Relaxed structures: amorphous Si86Sr8Al6 oxide

A learned potential made each cell by melting and quenching, and DFT then relaxed it at 0 K.

A cell of the glass, with its volume free (Al2O66Si30Sr3), relaxed in r2SCAN+rVV10:
101
Lattice="11.3295 0 0 0 11.3295 0 0 0 11.3295" pbc="T T T"
O 4.578 9.957 0.14
Si 1.823 0.538 0.214
O 11.103 5.537 0.171
Si 0.842 6.665 0.199
O 6.115 3.418 0.447
Si 5.254 4.811 0.521
Si 7.345 6.996 0.499
O 9.475 11.303 0.535
Sr 10.469 3.526 0.798
O 5.565 0.885 1.014
O 0.481 1.16 0.986
O 6.152 6.027 1.074
O 3.045 0.482 1.251
O 8.273 2.062 1.262
Si 4.495 11.019 1.41
O 3.985 4.556 1.513
Si 10.643 0.185 1.66
O 8.424 7.113 1.716
O 1.183 7.298 1.703
O 8.307 4.443 2.142
O 0.086 10.208 2.217
Al 7.405 2.955 2.481
O 1.599 4.695 2.692
Si 8.805 5.86 2.676
O 4.718 10.373 2.82
Si 3.222 4.953 2.854
O 10.42 5.644 2.89
O 10.121 0.936 3.009
O 5.77 3.04 3.096
O 3.364 6.593 3.112
Si 1.971 7.413 3.059
O 2.067 8.941 3.583
Si 0.397 5.201 3.681
Si 0.651 9.846 3.687
O 8.018 2.23 3.956
O 8.177 6.205 4.105
O 3.699 4.149 4.165
Si 9.142 1.19 4.289
O 1.052 6.635 4.294
O 10.909 8.907 4.405
Si 5.191 3.54 4.483
O 1.128 11.159 4.519
O 0.109 3.954 4.627
Sr 4.43 9.384 4.935
O 8.587 11.117 4.944
O 6.089 4.758 5.036
Si 7.341 5.667 5.355
O 10.01 1.86 5.507
Al 0.001 7.667 5.54
O 3.393 0.557 5.682
Si 1.761 0.524 5.841
O 5.071 2.527 5.762
Si 11.193 2.896 5.817
O 6.713 7.047 5.945
O 1.209 2.041 6.025
O 10.532 6.24 5.997
O 8.377 4.845 6.314
Si 8.887 10.462 6.396
O 8.628 8.853 6.478
Si 4.327 1.454 6.692
O 10.393 10.757 6.803
O 3.674 8.402 6.911
O 0.569 8.514 6.899
Si 9.839 5.221 6.982
Si 7.281 8.084 7.023
O 6.225 9.341 7.03
O 10.649 3.776 7.086
O 1.538 10.983 7.167
O 5.425 0.486 7.389
Si 0.309 9.97 7.491
O 7.931 11.22 7.539
O 3.387 2.041 7.861
Si 6.422 10.682 7.943
Sr 8.349 2.572 8.278
O 7.51 7.306 8.394
Si 3.492 7.967 8.408
O 9.576 5.717 8.483
O 3.156 6.353 8.539
O 7.257 4.535 8.858
Si 8.034 5.885 9.093
O 11.317 9.948 9.063
O 2.346 8.838 9.182
Si 3.211 2.382 9.444
O 4.779 8.174 9.448
O 2.668 3.9 9.543
O 6.28 10.289 9.483
Si 3.171 5.424 9.851
Si 1.07 9.25 10.049
O 4.675 2.088 10.08
O 2.137 1.454 10.234
O 9.628 2.135 10.282
O 7.21 1.334 10.384
O 4.681 5.219 10.411
Si 5.549 9.165 10.455
O 8.152 6.272 10.651
O 0.376 7.984 10.721
O 2.299 6.139 11.003
O 1.461 10.365 11.136
Si 8.659 1.301 11.24
Si 5.863 1.914 11.156
O 6.694 8.389 11.323

A cell of the glass, with its volume free (Al2O66Si30Sr3), relaxed in r2SCAN+rVV10:
101
Lattice="11.0557 0 0 0 11.0557 0 0 0 11.0557" pbc="T T T"
O 6.742 4.221 0.032
Sr 7.635 6.322 0.136
Si 6.655 2.67 0.241
O 1.491 10.282 0.213
O 6.586 9.658 0.256
O 1.138 6.088 0.439
Si 4.936 9.668 0.414
Si 0.841 3.091 0.494
Si 2.662 5.408 0.582
O 10.065 10.292 0.566
O 0.949 1.503 0.731
O 8.158 2.148 0.814
O 2.23 3.849 0.851
Si 0.359 0.026 1.122
O 10.493 3.514 1.229
O 5.554 2.126 1.331
Si 9.331 2.514 1.85
O 3.555 5.929 1.775
O 4.571 9.679 1.954
O 8.906 7.401 2.075
O 10.174 1.17 2.347
Sr 0.31 7.948 2.254
O 0.657 10.454 2.623
Si 5.363 2.002 2.909
O 7.66 5.277 3.002
O 8.778 3.068 3.242
O 2.83 8.193 3.251
O 5.986 0.588 3.433
O 3.802 2.083 3.352
Al 3.235 6.486 3.377
Si 8.461 6.65 3.406
Si 3.957 9.334 3.412
O 1.506 5.971 3.544
Si 0.051 0.589 3.621
O 6.08 3.277 3.594
Si 7.525 3.908 3.849
O 1.333 1.516 3.974
O 3.206 10.645 3.962
O 9.923 6.181 4.106
Si 2.883 1.132 4.274
O 4.634 6.353 4.443
O 7.32 7.298 4.361
O 5.16 8.85 4.41
Si 0.343 5.713 4.613
Si 6.72 0.185 4.835
O 7.716 10.009 4.847
O 10.298 0.153 4.852
Si 5.787 7.411 4.944
O 7.615 1.5 5.136
O 0.427 4.184 5.133
O 7.752 4.007 5.48
O 10.225 8.685 5.556
Al 9.24 10.127 5.685
O 3.201 1.289 5.868
O 5.615 0.184 6.012
O 0.73 6.548 5.95
O 9.796 2.475 6.079
Si 8.174 2.566 6.163
Si 10.821 3.611 6.484
O 6.043 7.288 6.56
Si 0.007 7.852 6.619
Si 4.19 0.292 6.706
O 3.619 9.823 6.775
O 1.317 8.653 7.123
O 10.039 4.724 7.348
O 8.983 10.803 7.275
O 0.991 3.022 7.411
O 5.143 5.008 7.592
O 7.828 2.128 7.692
Sr 2.804 5.048 7.651
O 9.965 7.356 7.723
Si 2.771 8.869 7.746
Si 6.184 6.172 7.766
O 7.782 5.865 8.095
O 4.323 0.973 8.178
Si 9.384 5.92 8.203
O 3.564 7.522 8.245
Si 8.805 0.937 8.314
O 10.147 1.738 8.75
Si 0.595 2.227 8.797
O 1.16 6.321 8.855
O 6.194 10.374 8.902
O 1.594 0.995 9.082
O 2.609 9.657 9.123
O 10.996 10.028 9.192
O 5.846 6.91 9.268
Si 5.249 0.592 9.438
Si 4.291 7.147 9.69
Si 1.427 10.549 9.669
O 8.339 0.315 9.758
O 9.818 5.798 9.812
O 0.737 3.356 9.943
O 8.541 8.866 9.872
Si 7.403 10.055 9.949
O 6.139 1.816 9.979
Si 0.277 6.491 10.126
O 3.513 5.801 10.253
Si 10.062 9.309 10.304
O 10.82 7.942 10.743
O 4.409 10.988 10.68
O 4.325 8.293 10.821

A cell of the glass, with its volume free (Al2O66Si30Sr3), relaxed in r2SCAN+rVV10:
101
Lattice="11.1946 0 0 0 11.1946 0 0 0 11.1946" pbc="T T T"
O 6.091 2.289 0.004
Si 7.145 1.07 0.194
Si 3.708 4.986 0.267
O 7.656 5.647 0.278
O 10.724 8.007 0.38
O 6.351 10.869 0.423
O 3.848 10.143 0.517
O 4.151 6.499 0.665
Si 7.839 7.163 0.835
Si 1.052 8.261 0.78
O 1.073 9.982 1.077
O 6.393 7.742 1.309
O 8.135 1.288 1.421
O 3.995 4.039 1.584
Si 5.039 7.065 1.891
O 1.617 7.337 1.884
O 8.813 7.202 2.123
O 10.352 0.336 2.378
Si 0.686 10.899 2.472
O 1.885 0.677 2.719
Si 8.821 0.704 2.76
O 5.428 5.799 2.841
Si 4.946 4.258 2.902
O 4.252 8.111 2.857
O 6.321 3.402 3.076
O 7.889 10.644 3.263
O 0.546 9.615 3.461
Si 8.631 7.365 3.712
O 8.603 1.935 3.831
O 1.299 4.278 3.789
Sr 3.97 0.872 3.853
Sr 0.937 6.613 3.982
O 7.32 8.232 4.034
O 3.985 3.819 4.153
Si 7.115 2.598 4.294
O 8.603 5.883 4.34
O 9.915 8.11 4.358
Si 4.484 8.489 4.413
Si 7.088 9.807 4.383
O 5.429 9.855 4.385
O 6.158 1.45 4.788
Si 2.451 3.93 4.785
Si 10.777 9.465 4.767
O 5.047 7.18 5.147
O 3.122 8.883 5.184
O 10.119 10.808 5.197
O 7.74 3.665 5.417
O 2.364 2.455 5.549
Si 8.246 5.184 5.765
O 0.638 8.762 5.823
O 2.02 11.106 5.768
O 2.418 5.181 5.877
O 7.636 9.993 5.874
Sr 9.91 1.783 6.135
Si 2.029 9.521 6.229
O 7.048 6.032 6.453
Si 2.327 1.259 6.641
Si 5.572 6.674 6.588
O 9.605 5.26 6.661
O 3.788 0.967 7.221
O 4.585 5.581 7.222
Si 2.976 5.484 7.391
Si 7.572 10.433 7.403
O 6.29 0.191 7.538
O 5.497 8.025 7.491
O 1.128 1.51 7.689
O 8.941 0.037 7.838
O 2.153 9.375 7.807
O 9.727 3.103 8.036
O 2.264 6.749 8.054
Si 5.037 0.908 8.238
Si 9.979 4.641 8.193
O 2.683 4.173 8.302
O 7.549 9.171 8.426
O 5.311 2.428 8.645
O 0.279 4.973 8.813
Al 1.404 8.089 8.772
Si 6.338 8.171 8.876
O 10.833 8.082 8.985
O 9.102 5.582 9.199
O 6.684 6.649 9.247
Si 0.935 1.415 9.335
Si 9.304 0.251 9.438
O 7.095 4.04 9.472
Si 1.579 4.297 9.497
O 4.696 0.066 9.56
O 10.589 1.151 9.619
Si 7.648 5.491 9.844
O 1.865 0.268 9.899
Si 5.772 3.267 9.931
O 7.982 0.957 10.016
O 1.309 2.807 10.029
O 5.496 8.846 10.061
O 9.652 10.086 10.211
O 4.674 4.367 10.33
Si 9.914 8.49 10.25
O 1.877 8.541 10.505
O 8.426 7.962 10.738
O 2.222 5.065 10.798
Si 5.123 10.255 10.76
Al 2.304 10.263 10.984

A cell of the glass, with its volume free (Al2O65Si30Sr2), relaxed in r2SCAN+rVV10:
99
Lattice="11.2941 0 0 0 11.2941 0 0 0 11.2941" pbc="T T T"
Si 9.674 3.932 0.119
O 5.345 9.961 0.093
O 2.556 10.266 0.102
Si 1.231 2.963 0.219
Si 6.713 9.027 0.17
O 1.302 1.342 0.352
O 4.19 5.649 0.641
O 6.144 7.545 0.619
O 10.192 9.221 0.61
O 11.108 3.491 0.748
Si 4.566 7.222 0.713
Si 2.143 0.188 1.092
O 2.425 3.641 1.068
O 9.22 0.35 1.22
O 8.778 4.613 1.272
O 7.591 9.577 1.428
Si 9.247 10.016 1.548
O 3.555 0.833 1.601
Si 3.152 4.913 1.674
O 2.127 6.118 2.142
O 4.128 7.806 2.221
O 1.35 10.898 2.389
O 7.104 2.919 2.492
Si 8.281 4.044 2.671
O 3.969 4.441 2.991
Si 2.806 7.261 3.085
Si 3.811 0.877 3.193
O 9.496 9.967 3.154
O 1.911 8.522 3.443
O 5.386 1.058 3.451
O 9.469 3.238 3.466
O 7.834 5.34 3.544
Sr 5.896 9.637 3.574
O 7.774 0.581 3.715
Si 6.797 1.854 3.673
Si 1.893 10.116 3.734
O 3.508 10.637 3.756
O 2.863 1.948 3.852
O 0.772 3.529 4.079
Si 8.961 10.931 4.337
O 3.333 6.517 4.428
Si 10.544 3.799 4.544
Si 3.886 4.981 4.532
O 10.161 5.373 4.737
Si 1.962 2.77 4.923
Si 8.598 5.785 4.928
O 6.764 2.686 5.045
O 10.062 0.476 5.068
O 5.378 5.018 5.104
O 1.151 10.427 5.08
O 8.601 7.364 5.188
O 8.001 9.92 5.232
O 2.972 3.971 5.416
O 6.167 8.154 5.64
Si 6.433 4.054 5.861
Al 0.273 0.365 5.95
O 1.366 1.742 5.971
O 10.343 3.169 6.019
Si 7.739 8.491 5.959
O 7.768 4.948 6.067
O 4.397 9.812 6.724
Al 4.937 8.153 6.939
O 3.581 7.059 7.125
O 5.724 3.547 7.193
O 4.308 1.136 7.403
Si 10.783 3.759 7.466
O 1.096 4.08 7.528
O 8.11 8.592 7.516
O 10.934 0.081 7.584
O 9.941 5.09 7.739
Si 4.663 10.891 7.862
O 8.373 1.103 8.123
Si 4.856 2.528 8.083
O 6.253 10.907 8.257
Si 9.983 1.039 8.45
Si 2.612 7.115 8.372
O 5.788 7.829 8.429
O 10.489 2.567 8.508
O 3.569 3.36 8.57
Si 2.156 4.111 8.752
Si 7.349 7.882 8.791
O 1.965 8.414 8.866
Si 7.03 0.812 9.007
Si 9.612 6.042 9.039
O 8.003 6.422 9.024
O 2.416 5.692 9.073
O 10.5 7.32 9.079
O 5.95 2.029 9.188
O 3.891 10.45 9.233
Sr 11.235 9.343 9.776
O 10.077 0.449 9.989
O 1.437 3.399 9.993
O 7.551 8.848 10.105
O 9.856 4.987 10.259
O 7.514 0.428 10.509
Si 3.888 9.685 10.642
O 3.786 8.046 10.829
O 8.901 2.568 11.005
Si 8.946 0.965 11.072

A cell of the glass, with its volume free (Al2O66Si30Sr3), relaxed in r2SCAN+rVV10:
101
Lattice="11.5135 0 0 0 11.5135 0 0 0 11.5135" pbc="T T T"
Si 4.189 0.085 0.143
O 5.789 0.308 0.338
O 1.51 5.806 0.264
Si 0.314 6.917 0.264
O 8.044 10.311 0.345
Al 9.856 4.483 0.41
O 10.422 6.21 0.631
O 3.621 7.854 0.817
O 3.642 4.481 0.937
O 8.38 3.728 1.109
Si 7.08 11.302 1.193
O 11.082 3.605 1.267
Sr 8.464 8.007 1.258
O 0.408 8.184 1.295
O 1.459 1.753 1.506
O 7.969 1.075 1.554
O 3.551 11.436 1.606
O 1.1 10.742 2.036
Si 7.966 2.575 2.145
Si 2.146 0.465 2.193
Si 0.63 2.968 2.235
Si 3.544 7.779 2.408
O 6.392 2.925 2.489
Si 3.192 4.686 2.534
Si 0.895 9.19 2.465
O 6.613 10.43 2.485
O 1.721 4.08 2.744
O 3.307 6.247 2.892
O 4.959 8.341 2.984
O 2.292 8.627 3.048
O 11.452 2.295 3.547
O 8.83 2.517 3.503
O 4.248 3.916 3.47
O 11.15 9.272 3.536
O 2.665 0.984 3.641
Si 5.691 9.656 3.581
Si 5.532 3.045 3.869
O 9.932 0.137 4.076
O 4.546 10.641 4.115
Si 10.08 1.775 4.204
O 5.075 1.621 4.477
Si 3.912 0.517 4.554
Si 10.922 10.486 4.611
O 6.731 9.143 4.702
O 0.855 11.202 4.818
O 6.484 3.723 4.975
O 10.091 2.162 5.758
O 3.193 0.324 6.025
O 10.518 9.892 6.074
Si 1.625 11.488 6.197
Si 6.33 9.076 6.302
Si 6.622 3.531 6.584
O 4.79 9.243 6.554
O 6.85 7.612 6.848
O 7.198 10.345 6.945
O 7.832 2.521 7.018
O 1.486 10.055 7.026
O 0.851 1.05 7.106
O 5.248 2.876 7.109
Si 9.45 2.599 7.164
O 6.884 5.007 7.162
Si 11.419 9.662 7.416
O 9.81 4.117 7.53
O 4.587 6.235 7.662
Si 6.212 6.381 7.669
O 11.346 8.134 7.853
O 5.6 0.559 8.309
O 10.11 1.656 8.318
O 2.119 6.932 8.283
Sr 3.698 10.144 8.311
Si 6.774 10.927 8.397
Si 11.484 0.83 8.478
Si 5.007 2.106 8.526
O 3.35 1.931 8.605
O 11.096 10.753 8.577
O 0.045 5.552 8.703
Si 0.592 7.053 8.79
Si 10.063 4.947 8.89
O 9.091 6.245 8.929
Si 3.599 6.656 8.875
O 6.071 9.667 9.21
O 6.543 6.524 9.265
O 7.926 11.029 9.523
O 4.012 8.017 9.574
O 0.997 1.26 9.668
O 5.632 2.868 9.749
Si 2.42 2.023 9.944
O 3.607 5.499 10.045
Si 7.991 6.815 9.958
O 9.887 4.108 10.228
O 8.371 8.395 10.155
O 0.409 7.606 10.307
Si 7.301 9.648 10.434
O 2.052 3.498 10.502
O 3.884 10.288 10.805
O 3.387 1.331 11.035
Al 4.54 8.666 11.094
Si 2.65 4.837 11.171
Sr 6.145 4.367 11.377
O 7.888 6.114 11.403
O 6.239 8.764 11.482

A cell of the glass, with its volume free (Al2O66Si30Sr3), relaxed in r2SCAN+rVV10:
101
Lattice="11.2622 0 0 0 11.2622 0 0 0 11.2622" pbc="T T T"
O 7.07 4.35 0.076
O 4.476 3.535 0.196
Si 6.273 3.027 0.303
O 9.573 1.264 0.44
Si 4.501 9.716 0.384
O 3.717 5.969 0.518
O 0.878 7.821 0.542
O 6.066 9.911 0.498
O 8.606 10.083 0.698
O 0.432 3.565 1.077
Sr 1.454 10.952 1.184
Si 3.957 4.656 1.421
Si 9.113 0.142 1.526
O 6.211 2.295 1.69
O 3.747 9.588 1.806
O 2.691 4.083 2.162
Si 1.04 7.52 2.16
Si 1.356 3.102 2.335
O 10.408 10.729 2.296
O 1.704 1.589 2.351
O 5.135 4.948 2.46
O 0.192 6.214 2.535
O 2.609 7.338 2.545
O 5.274 7.588 2.592
O 8.159 0.694 2.652
Si 3.849 8.334 2.841
O 0.611 8.868 2.973
Al 7.137 2.009 3.148
Si 5.656 6.19 3.372
O 0.472 3.703 3.569
Si 10.617 9.744 3.577
O 7.977 3.426 3.682
O 7.205 5.96 3.668
Si 11.252 5.221 3.833
O 9.448 8.75 4.082
O 9.707 5.336 4.246
O 3.673 9.038 4.251
Si 8.171 4.827 4.38
O 6.111 1.56 4.476
O 3.361 1.631 4.745
O 4.695 6.321 4.673
O 10.987 10.703 4.835
O 0.997 5.77 4.956
Si 4.868 1.227 5.355
Si 9.101 8.355 5.669
Si 3.895 9.643 5.709
O 4.933 10.878 5.777
O 7.814 4.825 5.973
O 7.662 7.792 5.972
Si 2.942 2.351 6.177
O 2.39 3.857 6.226
Si 4.351 6.773 6.172
O 2.449 10.08 6.236
O 10.38 7.621 6.315
Si 10.281 10.925 6.289
O 9.599 1.122 6.448
Si 1.678 5.33 6.352
O 4.594 8.381 6.527
O 9.074 9.854 6.477
O 2.843 6.448 6.564
O 4.509 2.129 6.73
O 1.902 1.379 6.962
O 5.329 5.911 7.091
Si 1.743 11.064 7.317
O 0.184 10.712 7.397
Si 8.25 4.729 7.509
O 0.626 5.458 7.538
O 8.995 3.321 7.732
Al 10.685 6.712 7.75
Sr 6.866 9.032 7.744
Si 8.896 1.729 7.775
O 7.303 1.304 7.872
O 9.16 5.897 8.149
Si 5.434 5.242 8.533
O 6.967 4.753 8.563
O 2.556 10.748 8.685
O 5.123 0.099 8.819
O 4.358 4.084 8.863
O 9.584 1.088 9.075
Si 6.55 0.815 9.218
O 11.09 7.619 9.233
Si 3.656 0.298 9.5
O 3.334 1.847 9.648
O 5.066 6.429 9.578
O 7.399 10.789 9.717
O 2.325 6.855 9.801
O 10.789 3.068 10.038
Si 3.535 3.36 10.032
O 7.577 8.261 10.19
O 6.287 1.968 10.306
O 2.112 4.002 10.334
Si 0.792 7.013 10.348
Si 10.527 1.452 10.358
O 0.596 0.637 10.519
Si 3.795 6.9 10.471
Sr 8.5 6.026 10.557
O 0.077 5.569 10.705
Si 0.551 4.013 10.825
O 4.131 8.436 10.764
Si 7.458 9.667 10.923
O 3.713 10.986 11.017
